Relaxed structures from a DFT study of Cl on Se's site in free-standing monolayer 1T-PtSe2

They can include metastable forms and reference structures, such as a clean host or a free molecule. Learned potentials proposed many of the starting structures, and made any amorphous part.

A slab (ClPt64Se127, charge -1, net moment 2 μB), relaxed in r2SCAN+rVV10:
192
Lattice="29.4756 0 0 -14.7378 25.5266 0 0 0 19" pbc="T T F"
Se 3.798 4.308 7.922
Se 25.676 4.309 7.921
Se 5.506 1.054 8.026
Se 9.207 1.065 7.998
Se 12.895 1.067 7.99
Se 16.581 1.067 7.99
Se 20.268 1.067 8
Se 23.97 1.054 8.026
Se 7.385 4.257 7.987
Se 11.058 4.257 7.995
Se 14.738 4.258 7.995
Se 18.417 4.257 7.995
Se 22.09 4.257 7.987
Se -1.845 7.432 7.977
Se 1.845 7.432 7.977
Se 9.221 7.449 7.99
Se 12.899 7.449 7.998
Se 16.576 7.449 7.998
Se 20.254 7.449 7.99
Se 5.542 7.451 7.978
Se 23.933 7.452 7.978
Se -3.694 10.633 7.974
Se 0 10.629 7.965
Se 3.694 10.633 7.974
Se 7.379 10.64 7.986
Se 11.059 10.64 7.996
Se 14.738 10.64 8.001
Se 18.416 10.64 7.996
Se 22.097 10.64 7.986
Se -5.533 13.826 7.98
Se -1.845 13.824 7.966
Se 1.845 13.824 7.966
Se 5.533 13.826 7.98
Se 9.217 13.829 7.993
Se 12.898 13.83 8.003
Se 16.578 13.83 8.003
Se 20.259 13.829 7.993
Se -7.375 17.019 7.99
Se -3.689 17.017 7.975
Se 0 17.017 7.967
Se 3.689 17.017 7.975
Se 7.375 17.019 7.99
Se 11.059 17.021 8.002
Se 14.738 17.023 8.011
Se 18.416 17.021 8.002
Se -9.217 20.212 8.008
Se -5.532 20.209 7.989
Se -1.844 20.208 7.974
Se 1.844 20.208 7.974
Se 5.532 20.209 7.989
Se 9.217 20.212 8.008
Se 12.904 20.216 8.02
Se 16.571 20.216 8.02
Se -11.06 23.403 8.048
Se -7.378 23.398 8.009
Se -3.689 23.4 7.986
Se 0 23.401 7.979
Se 3.689 23.4 7.986
Se 7.378 23.398 8.009
Se 11.06 23.403 8.048
Se 1.799 1.039 8.12
Se 27.677 1.04 8.122
Se 0 4.199 8.051
Se 14.738 23.472 8.103
Pt 7.368 0.001 9.333
Pt 11.054 -0.001 9.316
Pt 14.738 -0.001 9.311
Pt 18.422 -0.001 9.316
Pt 22.108 0.001 9.333
Pt 1.871 3.2 9.327
Pt 5.535 3.198 9.317
Pt 9.216 3.191 9.324
Pt 12.896 3.19 9.321
Pt 16.58 3.19 9.321
Pt 20.259 3.191 9.325
Pt 23.94 3.198 9.317
Pt 27.601 3.203 9.327
Pt 0 6.371 9.308
Pt 3.694 6.379 9.297
Pt 7.374 6.384 9.311
Pt 11.056 6.383 9.321
Pt 14.738 6.382 9.324
Pt 18.419 6.383 9.321
Pt 22.101 6.384 9.311
Pt 25.782 6.379 9.297
Pt -5.53 9.575 9.308
Pt -1.843 9.566 9.292
Pt 1.843 9.566 9.292
Pt 5.53 9.575 9.308
Pt 9.214 9.574 9.317
Pt 12.897 9.574 9.325
Pt 16.579 9.574 9.325
Pt 20.262 9.574 9.317
Pt -7.369 12.763 9.313
Pt -3.684 12.761 9.297
Pt 0 12.758 9.289
Pt 3.684 12.761 9.297
Pt 7.369 12.763 9.313
Pt 11.054 12.765 9.324
Pt 14.738 12.765 9.329
Pt 18.422 12.765 9.324
Pt -9.212 15.955 9.321
Pt -5.526 15.953 9.306
Pt -1.842 15.951 9.293
Pt 1.842 15.951 9.293
Pt 5.526 15.953 9.306
Pt 9.212 15.955 9.321
Pt 12.896 15.955 9.332
Pt 16.58 15.955 9.332
Pt -11.054 19.146 9.336
Pt -7.368 19.144 9.321
Pt -3.684 19.143 9.304
Pt 0 19.142 9.296
Pt 3.684 19.143 9.304
Pt 7.368 19.144 9.321
Pt 11.054 19.146 9.336
Pt 14.738 19.145 9.348
Pt -9.208 22.334 9.348
Pt -5.526 22.336 9.319
Pt -1.842 22.334 9.304
Pt 1.842 22.334 9.304
Pt 5.526 22.335 9.319
Pt 9.209 22.334 9.348
Pt 3.684 -0.001 9.388
Pt 25.792 -0.002 9.389
Pt -12.894 22.337 9.373
Pt 12.894 22.336 9.372
Pt 14.738 25.482 9.49
Se 14.738 2.121 10.644
Se -1.854 5.317 10.62
Se 1.854 5.316 10.62
Se 5.534 5.326 10.633
Se 9.214 5.319 10.645
Se 12.896 5.315 10.648
Se 16.579 5.315 10.648
Se 20.262 5.319 10.642
Se 23.942 5.326 10.633
Se -3.68 8.509 10.626
Se 0 8.515 10.619
Se 3.68 8.509 10.626
Se 7.368 8.513 10.637
Se 11.053 8.51 10.648
Se 18.422 8.51 10.648
Se 22.107 8.513 10.637
Se -5.522 11.709 10.636
Se -1.84 11.698 10.616
Se 1.84 11.698 10.616
Se 5.522 11.709 10.636
Se 9.208 11.702 10.644
Se 20.268 11.702 10.644
Se -7.364 14.892 10.639
Se -3.68 14.889 10.624
Se 0 14.887 10.616
Se 3.68 14.889 10.624
Se 7.364 14.892 10.639
Se -9.206 18.079 10.65
Se -5.52 18.078 10.635
Se -1.839 18.077 10.622
Se 1.839 18.077 10.622
Se 5.52 18.078 10.635
Se 9.206 18.079 10.65
Se -3.677 21.267 10.634
Se 0 21.267 10.626
Se 3.677 21.267 10.634
Se -5.518 24.461 10.647
Se -1.839 24.457 10.635
Se 1.839 24.457 10.635
Se 5.518 24.46 10.646
Se 7.373 2.128 10.654
Se 11.062 2.119 10.651
Se 18.413 2.119 10.651
Se 22.102 2.128 10.655
Se 3.695 2.161 10.659
Se 25.778 2.161 10.661
Se 14.738 8.508 10.652
Se 12.894 11.701 10.653
Se 16.581 11.701 10.653
Se 11.049 14.891 10.651
Se 14.738 14.89 10.658
Se 18.426 14.891 10.651
Se 12.892 18.077 10.664
Se 16.584 18.077 10.665
Se -11.044 21.259 10.674
Se -7.355 21.265 10.655
Se 7.356 21.265 10.655
Se 11.044 21.259 10.674
Se 14.738 21.261 10.692
Se -9.185 24.456 10.682
Se 9.185 24.456 10.682
Se -12.85 24.425 10.752
Se 12.85 24.422 10.752
Cl -0.002 1.771 11.079
